Relaxed point defects in Ta4Tl2O11 (C2/c)

Each is one defect in a periodic cell, named by the atoms that it adds and removes. Nearby atoms may have rearranged, and its site needn't be the most stable one. Unless it was free, the lattice is the bulk crystal's, which may come from another functional.

N in place of one O atom (NO65Ta24Tl12, charge +1), loosely relaxed in r2SCAN:
102
Lattice="-5.5784 9.3551 0.0031 -5.5784 -9.3551 0.0031 -3.7197 0 12.4196" pbc="T T T"
Tl -6.534 -1.475 0.217
Tl -0.966 1.46 0.22
Tl -6.428 4.678 0.223
O -6.542 -5.218 1.083
O -8.52 -3.14 1.18
O -4.172 -2.628 1.246
O -3.123 -0.113 1.216
O -9.632 0.662 1.184
O -6.936 1.126 1.184
O -8.683 3.29 1.186
O -3.804 3.657 1.214
O -6.922 7.188 1.186
O -10.23 -1.536 2.677
O -4.637 1.54 2.699
O -4.599 -4.653 2.83
O -5.261 -7.085 3.102
O -7.853 -7.041 3.088
Ta -6.463 -5.482 3.125
O -6.543 -3.149 3.127
Ta -8.575 -2.676 3.093
O -7.907 -0.766 3.088
O -5.28 -0.793 3.106
Ta -2.926 0.434 3.088
Ta -10.063 0.475 3.098
Ta -6.538 0.809 3.103
O -6.452 3.062 3.107
Ta -4.417 3.539 3.096
O -5.031 5.459 3.063
Ta -6.497 7.019 3.098
O -6.525 9.282 3.082
Ta -4.618 -2.601 3.158
Ta -8.443 3.649 3.158
O -7.654 5.387 3.159
O -8.318 -4.693 3.468
O -2.828 -1.595 3.456
O -8.39 1.623 3.457
O -6.116 -5.253 5.015
O -4.437 -3.093 5.046
O -9.001 -2.523 4.998
O -10.001 0.022 4.996
O -3.448 0.533 4.968
O -6.163 1.01 5.01
O -4.366 3.079 4.99
O -8.976 3.732 5.014
O -6.126 7.246 5.004
Tl -6.537 -7.792 5.989
Tl -6.563 -1.583 6.006
Tl -6.493 4.664 5.977
Ta -10.216 -1.543 6.205
Ta -4.659 1.518 6.195
Ta -4.664 -4.655 6.254
Tl -8.372 -4.689 6.434
Tl -8.354 1.575 6.445
Tl -8.313 7.785 6.427
O -8.765 -7.274 7.403
O -5.888 -3.729 7.444
O -10.486 -3.103 7.392
O -8.746 -0.991 7.404
O -11.445 -0.551 7.433
O -4.872 -0.06 7.42
O -5.879 2.48 7.401
O -10.459 3.107 7.435
O -8.714 5.226 7.408
O -6.517 4.648 8.918
O -6.494 -1.65 8.997
O -12.087 1.594 8.984
O -7.23 -5.439 9.205
O -8.468 -3.079 9.244
Ta -8.428 -7.069 9.314
O -9.839 -5.521 9.293
Ta -10.463 -3.545 9.299
O -12.481 -2.362 9.333
Ta -8.345 -0.778 9.324
Ta -4.777 -0.553 9.3
Ta -11.89 -0.418 9.316
O -9.711 0.797 9.347
O -7.069 0.796 9.293
Ta -6.301 2.644 9.312
Ta -10.312 2.652 9.329
O -8.354 3.167 9.348
Ta -8.365 5.446 9.31
O -9.514 7.084 9.324
O -8.342 -9.28 9.356
Ta -6.545 -3.702 9.362
O -10.242 -1.532 9.732
O -4.677 1.452 9.738
O -10.256 4.706 9.692
O -8.031 -1.005 11.229
O -5.313 -0.804 11.209
O -11.917 0.097 11.241
O -10.892 2.597 11.194
O -6.234 3.089 11.215
O -7.861 5.247 11.232
O -8.085 -6.958 11.309
O -10.604 -3.772 11.271
N -6.669 -3.474 11.387
Tl -8.374 1.555 12.207
Tl -8.373 7.792 12.228
Ta -12.003 -4.691 12.398
Tl -8.302 -4.618 12.389
Ta -6.567 -1.665 12.415
Ta -12.115 1.637 12.418

N in place of one O atom (NO65Ta24Tl12, charge +3), loosely relaxed in r2SCAN:
102
Lattice="-5.5784 9.3551 0.0031 -5.5784 -9.3551 0.0031 -3.7197 0 12.4196" pbc="T T T"
Ta -2.829 -1.62 0.034
Ta -8.351 1.645 0.028
Ta -2.784 4.665 0.004
Tl -4.564 -4.689 0.072
Tl -6.519 -7.861 0.211
Tl -6.54 -1.512 0.223
O -6.63 -5.199 1.058
O -8.462 3.409 1.141
O -6.862 6.948 1.111
O -8.565 -3.142 1.196
O -4.158 -2.651 1.221
O -3.041 -0.134 1.21
O -9.589 0.736 1.192
O -6.899 1.115 1.203
O -3.994 3.678 1.189
O -10.208 -1.514 2.664
O -4.622 1.518 2.71
O -4.591 -4.695 2.766
O -5.288 -7.098 3.097
O -7.862 -7.04 3.073
Ta -6.474 -5.482 3.121
O -6.527 -3.174 3.114
Ta -8.563 -2.668 3.1
Ta -4.6 -2.622 3.144
O -7.861 -0.787 3.102
O -5.244 -0.812 3.108
Ta -2.933 0.438 3.135
Ta -10.071 0.494 3.119
Ta -6.526 0.786 3.118
O -6.433 3.066 3.13
Ta -4.438 3.546 3.103
O -5.041 5.467 3.094
Ta -6.469 7.019 3.09
O -6.517 9.254 3.059
Ta -8.385 3.664 3.155
O -7.651 5.397 3.23
O -2.806 -1.605 3.42
O -8.327 -4.694 3.456
O -8.379 1.623 3.454
O -6.122 -5.259 5
O -4.426 -3.111 5.027
O -8.998 -2.514 5.007
O -10.006 0.028 5.001
O -3.424 0.53 4.991
O -6.144 1.001 5.023
O -4.366 3.069 5.004
O -8.976 3.72 5.009
O -6.111 7.242 5
Tl -6.546 -7.787 6.005
Tl -6.548 -1.571 5.987
Tl -6.484 4.669 5.987
Ta -4.648 -4.68 6.202
Ta -10.218 -1.552 6.205
Ta -4.663 1.531 6.222
Tl -8.399 -4.7 6.408
Tl -8.335 1.562 6.439
Tl -8.312 7.781 6.429
O -8.768 -7.262 7.44
O -5.908 -3.739 7.405
O -10.505 -3.092 7.419
O -8.736 -1.013 7.427
O -4.861 -0.055 7.441
O -5.88 2.481 7.428
O -10.448 3.106 7.426
O -8.742 5.231 7.412
O -11.439 -0.538 7.451
O -6.486 -1.649 9
O -12.07 1.613 9.033
O -6.547 4.655 8.951
O -7.259 -5.433 9.143
Ta -6.576 -3.699 9.229
Ta -8.431 -7.059 9.34
O -9.866 -5.508 9.343
Ta -10.485 -3.548 9.324
O -8.467 -3.086 9.287
Ta -8.345 -0.78 9.316
Ta -4.77 -0.541 9.313
Ta -11.881 -0.412 9.317
O -7.073 0.788 9.33
Ta -10.288 2.64 9.294
Ta -6.309 2.643 9.338
O -8.367 3.158 9.328
Ta -8.368 5.474 9.28
O -9.507 7.098 9.316
O -12.503 -2.357 9.356
O -13.909 0.093 9.395
O -9.704 0.788 9.35
O -10.292 4.724 9.64
O -10.241 -1.532 9.75
O -4.682 1.463 9.776
O -7.975 -1.137 11.236
O -5.284 -0.82 11.232
O -11.842 0.172 11.245
O -6.315 3.106 11.236
O -8.016 -6.896 11.338
O -10.829 -3.724 11.255
O -10.733 2.716 11.267
O -8.168 5.191 11.327
N -6.601 -3.595 11.407
Tl -10.34 4.805 12.13
Tl -13.906 -1.499 12.236
Tl -8.36 1.515 12.229

N in place of one O atom (NO65Ta24Tl12, atomic moments summing to 0.7 μB), loosely relaxed in r2SCAN:
102
Lattice="-5.5784 9.3551 0.0031 -5.5784 -9.3551 0.0031 -3.7197 0 12.4196" pbc="T T T"
Ta -8.374 -4.661 0.006
Ta -2.785 -1.566 0.001
Ta -8.37 1.554 0.007
Tl -6.507 -7.794 0.231
Tl -6.472 -1.549 0.227
Tl -6.49 4.673 0.243
O -6.877 -5.217 1.192
O -8.596 -3.096 1.21
O -3.999 -2.556 1.211
O -3.029 -0.002 1.194
O -9.602 0.577 1.228
O -6.883 0.999 1.189
O -8.618 3.116 1.212
O -4.01 3.713 1.208
O -6.868 7.24 1.196
O -4.64 -4.681 2.737
O -4.648 1.578 2.726
O -10.208 -1.546 2.751
O -5.239 -7.051 3.096
O -7.855 -7.036 3.118
Ta -6.521 -5.452 3.104
O -6.492 -3.167 3.106
Ta -4.492 -2.654 3.104
Ta -8.484 -2.621 3.112
O -7.762 -0.822 3.132
O -5.146 -0.788 3.085
Ta -10.123 0.489 3.111
Ta -2.968 0.462 3.098
Ta -6.509 0.794 3.109
O -6.512 3.056 3.111
Ta -8.502 3.59 3.113
Ta -4.494 3.595 3.105
O -7.827 5.429 3.129
O -5.22 5.413 3.09
Ta -6.501 7.015 3.112
O -6.524 9.304 3.107
O -8.379 -4.652 3.478
O -2.793 -1.557 3.48
O -8.391 1.561 3.472
O -6.153 -5.22 5.021
O -4.405 -3.109 5.008
O -9.006 -2.537 4.997
O -9.995 0.009 5.015
O -3.428 0.579 4.999
O -6.138 1.005 5.026
O -4.408 3.125 5.009
O -9.018 3.693 4.998
O -6.139 7.24 5.028
Tl -6.531 -7.804 5.979
Tl -6.522 -1.56 5.982
Tl -6.533 4.672 5.984
Ta -4.659 -4.676 6.205
Ta -10.217 -1.555 6.218
Ta -4.651 1.558 6.21
Tl -8.354 -4.679 6.428
Tl -8.349 7.793 6.417
Tl -8.364 1.564 6.48
O -8.723 -7.254 7.405
O -5.88 -3.698 7.429
O -10.478 -3.125 7.425
O -8.716 -1.047 7.389
O -11.441 -0.583 7.447
O -4.889 -0.008 7.413
O -5.859 2.545 7.421
O -10.486 3.126 7.402
O -8.743 5.235 7.395
O -6.489 -1.579 8.941
O -6.497 4.668 8.944
O -12.031 1.509 8.971
O -8.377 -9.295 9.309
Ta -8.363 -7.038 9.316
O -9.714 -5.456 9.337
O -7.06 -5.457 9.289
Ta -10.359 -3.596 9.318
Ta -6.397 -3.597 9.314
O -8.381 -3.119 9.326
Ta -8.354 -0.779 9.319
Ta -12.013 -0.53 9.32
Ta -4.793 -0.496 9.312
O -7.049 0.829 9.307
N -9.498 0.909 9.336
Ta -10.418 2.704 9.321
Ta -6.329 2.663 9.321
O -8.374 3.21 9.322
Ta -8.376 5.425 9.313
O -7.076 7.018 9.298
O -9.65 7.057 9.328
O -10.237 -1.516 9.671
O -4.657 1.539 9.687
O -10.253 4.7 9.699
O -8.01 -7.261 11.228
O -10.871 -3.672 11.2
O -6.273 -3.135 11.211
O -7.99 -1.027 11.235
O -5.282 -0.589 11.206
O -11.853 -0.015 11.21
O -10.895 2.562 11.233
O -6.261 3.128 11.223
O -8.003 5.24 11.238
Tl -8.391 -4.688 12.21
Tl -8.397 1.563 12.159
Tl -8.397 7.796 12.218

N in place of one O atom (NO65Ta24Tl12, charge +2, atomic moments summing to 0.7 μB), loosely relaxed in r2SCAN:
102
Lattice="-5.5784 9.3551 0.0031 -5.5784 -9.3551 0.0031 -3.7197 0 12.4196" pbc="T T T"
Ta -2.776 -1.575 0.013
Ta -2.812 4.683 0.034
Tl -6.501 -7.802 0.235
Tl -6.495 -1.562 0.263
Tl -6.486 4.676 0.254
O -6.891 -5.232 1.2
O -8.617 -3.112 1.215
O -4.006 -2.551 1.204
O -3.011 -0.008 1.199
O -9.579 0.588 1.202
O -6.873 1.001 1.178
O -8.594 3.125 1.186
O -4.025 3.698 1.225
O -6.865 7.232 1.182
O -4.64 -4.665 2.73
O -10.222 -1.552 2.731
O -4.633 1.554 2.735
O -7.814 -7.05 3.134
O -5.198 -7.044 3.083
Ta -6.509 -5.453 3.115
O -6.521 -3.177 3.109
Ta -8.523 -2.647 3.123
Ta -4.53 -2.632 3.095
O -7.837 -0.804 3.126
O -5.226 -0.821 3.068
Ta -10.085 0.477 3.099
Ta -2.911 0.474 3.108
Ta -6.515 0.784 3.101
O -6.502 3.048 3.115
Ta -8.514 3.599 3.097
Ta -4.507 3.582 3.129
O -7.789 5.408 3.115
O -5.185 5.426 3.113
Ta -6.508 7.013 3.109
O -6.506 9.298 3.099
O -8.383 -4.676 3.502
O -2.803 -1.561 3.47
O -8.379 1.575 3.48
O -6.141 -5.224 5.035
O -4.423 -3.094 5.007
O -9.012 -2.531 5.016
O -10.005 0.016 5.004
O -3.427 0.563 5
O -6.135 0.965 5.025
O -4.42 3.091 5.033
O -9.01 3.72 4.997
O -6.144 7.25 5.025
Tl -6.526 4.671 5.95
Tl -6.517 -7.782 6.002
Tl -6.541 -1.581 5.963
Ta -4.643 -4.653 6.195
Ta -10.24 -1.539 6.198
Ta -4.658 1.508 6.206
Tl -8.349 1.569 6.332
Tl -8.375 -4.689 6.401
Tl -8.333 7.786 6.387
O -8.741 -7.282 7.434
O -10.458 -3.099 7.418
O -8.737 -0.98 7.41
O -4.895 -0.05 7.44
O -5.931 2.46 7.421
O -10.437 3.136 7.441
O -8.743 5.268 7.394
O -5.882 -3.707 7.461
O -11.438 -0.576 7.459
O -6.471 4.72 8.858
O -6.465 -1.577 8.968
O -11.885 1.523 8.993
O -8.352 -9.267 9.311
Ta -8.43 -7.007 9.325
O -7.191 -5.436 9.285
Ta -6.438 -3.665 9.316
Ta -10.466 -3.5 9.325
O -8.436 -3.113 9.326
Ta -8.345 -1.034 9.32
Ta -4.699 -0.563 9.316
Ta -12.026 -0.474 9.319
O -7.631 0.991 9.267
Ta -10.286 2.747 9.329
Ta -6.26 2.824 9.306
O -8.308 3.332 9.304
Ta -8.351 5.453 9.31
O -9.546 7.05 9.348
O -6.977 6.986 9.303
O -9.853 -5.515 9.35
N -8.98 0.986 9.411
O -10.258 -1.491 9.684
O -4.787 1.478 9.653
O -10.276 4.687 9.689
O -8.006 -7.279 11.198
O -10.882 -3.693 11.208
O -6.3 -3.148 11.185
O -7.987 -1.012 11.234
O -5.288 -0.611 11.171
O -11.824 -0.01 11.201
O -10.822 2.52 11.188
O -6.305 3.114 11.226
O -7.994 5.251 11.226
Tl -8.418 -4.691 12.234
Tl -8.377 7.793 12.248
Tl -8.372 1.547 12.3
Ta -12.078 1.556 12.418

N in place of one O atom (NO175Ta64Tl32, charge -1), loosely relaxed in r2SCAN:
272
Lattice="-7.4371 0 -12.4134 -11.1568 12.4734 0.0062 11.1568 12.4734 -0.0062" pbc="T T T"
Ta -15.807 14.03 -12.406
Tl -8.341 1.55 -12.185
Tl -8.346 7.792 -12.185
Tl -13.94 10.89 -12.18
Tl -2.767 10.916 -12.19
Tl -8.344 14.038 -12.186
Tl -13.929 17.148 -12.18
Tl -2.786 17.164 -12.206
Tl -8.34 20.269 -12.184
O -4.892 3.124 -11.218
O -8.73 4.128 -11.226
O -10.469 6.244 -11.212
O -5.864 6.812 -11.2
O -3.157 7.249 -11.228
O -4.891 9.368 -11.218
O -11.442 9.926 -11.195
O -0.289 9.931 -11.202
O -8.735 10.363 -11.224
O 2.417 10.365 -11.226
O -10.469 12.481 -11.214
O 0.686 12.485 -11.219
O -17.02 13.045 -11.192
O -5.866 13.05 -11.199
O -14.312 13.483 -11.223
O -3.158 13.482 -11.227
O -4.891 15.603 -11.218
O -11.453 16.167 -11.196
O -0.27 16.161 -11.195
O -8.755 16.599 -11.213
O -10.475 18.721 -11.212
O -5.885 19.304 -11.18
O -3.155 19.742 -11.206
O -4.894 21.863 -11.189
O -6.5 4.687 -9.683
O -12.076 7.802 -9.67
O -0.926 7.806 -9.681
O -6.501 10.924 -9.68
O -12.079 14.039 -9.676
O -0.925 14.042 -9.68
O -6.505 17.162 -9.667
O -6.509 23.402 -9.662
O -7.064 2.304 -9.333
Ta -4.791 3.598 -9.306
Ta -8.366 3.902 -9.309
O -4.092 5.427 -9.297
O -1.486 5.426 -9.33
O -8.367 6.185 -9.31
Ta -10.368 6.712 -9.306
Ta -6.37 6.713 -9.307
Ta -2.792 7.022 -9.313
O -9.671 8.54 -9.29
O -7.062 8.545 -9.331
O 1.475 8.544 -9.293
O -2.792 9.305 -9.312
Ta -11.947 9.83 -9.304
Ta -4.792 9.834 -9.313
Ta -0.792 9.834 -9.312
Ta -8.368 10.138 -9.309
Ta 2.785 10.144 -9.31
O -15.249 11.665 -9.287
O -12.637 11.661 -9.324
O -4.096 11.662 -9.293
O -1.488 11.662 -9.332
O -8.37 12.422 -9.311
O 2.784 12.425 -9.311
Ta -10.371 12.949 -9.309
Ta 4.79 12.949 -9.314
Ta -6.371 12.952 -9.31
Ta 0.786 12.953 -9.316
Ta -13.949 13.255 -9.308
Ta -2.792 13.262 -9.312
O -9.675 14.777 -9.285
O -7.066 14.78 -9.328
O 1.484 14.779 -9.295
O -13.946 15.54 -9.305
O -2.792 15.538 -9.306
Ta -11.95 16.068 -9.306
Ta -4.793 16.072 -9.314
Ta -0.792 16.073 -9.312
Ta -8.372 16.378 -9.308
O -4.094 17.895 -9.289
O -1.482 17.897 -9.318
O -8.376 18.659 -9.304
Ta -10.373 19.188 -9.308
Ta -6.376 19.198 -9.309
Ta -2.793 19.495 -9.317
O -7.078 21.019 -9.308
O -2.782 21.78 -9.295
Ta -4.784 22.3 -9.34
O -4.658 1.566 -8.944
O -4.658 7.807 -8.946
O -10.235 10.921 -8.939
O 0.916 10.925 -8.944
O -4.66 14.042 -8.943
O -10.241 17.159 -8.934
O 0.923 17.159 -8.945
O -4.66 20.277 -8.93
O -5.286 3.691 -7.43
O -7.997 4.121 -7.399
O -6.26 6.245 -7.412
O 0.282 6.812 -7.424
O -2.424 7.248 -7.397
O -11.842 9.367 -7.399
O -0.692 9.366 -7.407
O -5.293 9.931 -7.423
O -7.999 10.367 -7.396
O 3.142 10.371 -7.393
O -6.268 12.484 -7.406
O 4.886 12.49 -7.407
O -10.872 13.044 -7.418
O 0.28 13.048 -7.425
O -13.577 13.48 -7.393
O -2.425 13.482 -7.396
O -11.845 15.597 -7.401
O -0.69 15.603 -7.406
O -5.297 16.164 -7.421
O -8.007 16.599 -7.389
O -6.272 18.719 -7.397
O 0.286 19.284 -7.422
O -2.423 19.722 -7.394
O -5.303 22.403 -7.416
Tl -2.812 4.674 -6.442
Tl -8.387 7.782 -6.415
Tl 2.763 7.793 -6.434
Tl -2.813 10.915 -6.434
Tl -8.394 14.027 -6.432
Tl 2.765 14.024 -6.44
Tl -2.815 17.151 -6.434
Tl -2.823 23.387 -6.439
Ta -6.523 4.69 -6.191
Ta -0.933 7.797 -6.208
Ta -6.509 10.911 -6.204
Ta 4.653 10.908 -6.219
Ta -12.088 14.028 -6.202
Ta -0.932 14.035 -6.209
Ta -6.512 17.15 -6.205
Ta -0.93 20.27 -6.207
Tl -4.625 1.563 -5.986
Tl -4.627 7.796 -5.981
Tl -10.205 10.914 -5.975
Tl 0.95 10.92 -5.977
Tl -4.627 14.034 -5.979
Tl -10.21 17.153 -5.976
Tl 0.969 17.158 -5.969
Tl -4.63 20.273 -5.984
O -2.144 2.541 -4.992
O -4.996 5.219 -5.029
O -7.703 5.661 -5.013
O -1.172 6.229 -5.009
O 0.56 8.346 -5.02
O -2.146 8.782 -4.992
O -6.748 9.345 -5.01
O 4.403 9.343 -5.011
O -5.015 11.466 -5.019
O 6.138 11.463 -5.021
O -7.723 11.9 -4.99
O 3.43 11.895 -4.993
O -12.327 12.461 -5.003
O -1.174 12.465 -5.008
O -10.595 14.581 -5.014
O 0.558 14.582 -5.021
O -2.149 15.017 -4.992
O -6.752 15.578 -5.005
O 4.414 15.564 -5.027
O -5.021 17.698 -5.015
O -7.728 18.133 -4.987
O -1.18 18.699 -5.01
O 0.557 20.821 -5.022
O -2.15 21.255 -4.993
O -2.779 4.666 -3.472
O -8.363 7.787 -3.478
O 2.794 7.785 -3.474
O -2.78 10.906 -3.472
O -8.36 14.022 -3.468
O 2.798 14.016 -3.48
O -2.789 17.14 -3.472
O -2.784 23.377 -3.471
Ta -2.648 2.638 -3.101
O -4.642 3.158 -3.108
O -0.376 3.93 -3.086
Ta -4.651 5.444 -3.112
Ta -1.073 5.759 -3.104
Ta 2.927 5.757 -3.104
O 0.928 6.287 -3.105
O -3.337 7.047 -3.126
O -5.938 7.051 -3.089
Ta 0.929 8.57 -3.105
Ta -6.65 8.867 -3.098
Ta -2.65 8.876 -3.101
Ta 4.506 8.877 -3.109
O -4.646 9.408 -3.102
O 6.504 9.405 -3.107
O -8.927 10.171 -3.124
O -0.377 10.166 -3.085
O 2.232 10.164 -3.123
Ta -4.649 11.685 -3.102
Ta 6.506 11.689 -3.108
Ta -12.227 11.993 -3.098
Ta -8.228 11.993 -3.097
Ta -1.071 11.997 -3.104
Ta 2.93 11.993 -3.107
O -10.229 12.527 -3.101
O 0.927 12.522 -3.105
O -5.954 13.283 -3.082
O -3.346 13.286 -3.121
O 5.204 13.283 -3.09
O 7.817 13.281 -3.127
Ta -10.228 14.804 -3.099
Ta 0.932 14.809 -3.107
Ta -6.649 15.111 -3.101
Ta -2.648 15.114 -3.1
Ta 4.504 15.115 -3.119
O -4.651 15.641 -3.1
O -8.925 16.403 -3.117
O -0.388 16.402 -3.087
O 2.224 16.381 -3.137
Ta -4.654 17.923 -3.1
Ta -1.079 18.234 -3.105
O 0.906 18.763 -3.111
O -5.959 19.52 -3.081
O -3.35 19.521 -3.122
Ta 0.929 21.043 -3.098
Ta -2.653 21.351 -3.103
O -0.377 22.642 -3.087
Ta 2.906 18.233 -3.046
O 4.653 17.125 -2.781
O -0.938 1.549 -2.734
O -0.938 7.787 -2.734
O -6.517 10.903 -2.74
O 4.638 10.904 -2.736
O -0.941 14.023 -2.733
O -6.521 17.14 -2.732
O -0.948 20.264 -2.737
O -2.547 3.106 -1.197
O -4.276 5.225 -1.194
O -1.571 5.661 -1.214
O 3.028 6.227 -1.2
O 1.294 8.346 -1.189
O -7.152 8.786 -1.222
O 4.003 8.78 -1.218
O -2.549 9.343 -1.196
O -4.281 11.462 -1.188
O 6.873 11.466 -1.192
O -1.575 11.897 -1.214
O 9.58 11.898 -1.221
O -8.127 12.461 -1.195
O 3.03 12.463 -1.2
O -9.861 14.581 -1.184
O 1.295 14.573 -1.191
O -7.153 15.015 -1.211
O 3.999 15.016 -1.225
O -2.553 15.582 -1.195
O -4.29 17.701 -1.185
O -1.587 18.14 -1.214
N 3.019 18.62 -1.161
O 1.284 20.83 -1.197
O -2.553 21.82 -1.197
Tl 0.907 4.676 -0.226
Tl -4.678 7.787 -0.224
Tl 6.483 7.797 -0.231
Tl 0.904 10.92 -0.228
Tl -4.676 14.026 -0.224
Tl 6.477 14.043 -0.23
Tl 0.915 17.161 -0.235
Tl 0.925 23.365 -0.21
Ta 2.798 20.181 -0.055
Ta -2.792 4.675 0.002
Ta 2.786 7.797 -0.002
Ta -2.793 10.911 0.002
Ta 8.367 10.915 -0.005
Ta 2.788 14.036 -0.006
Ta -2.794 17.151 0.003
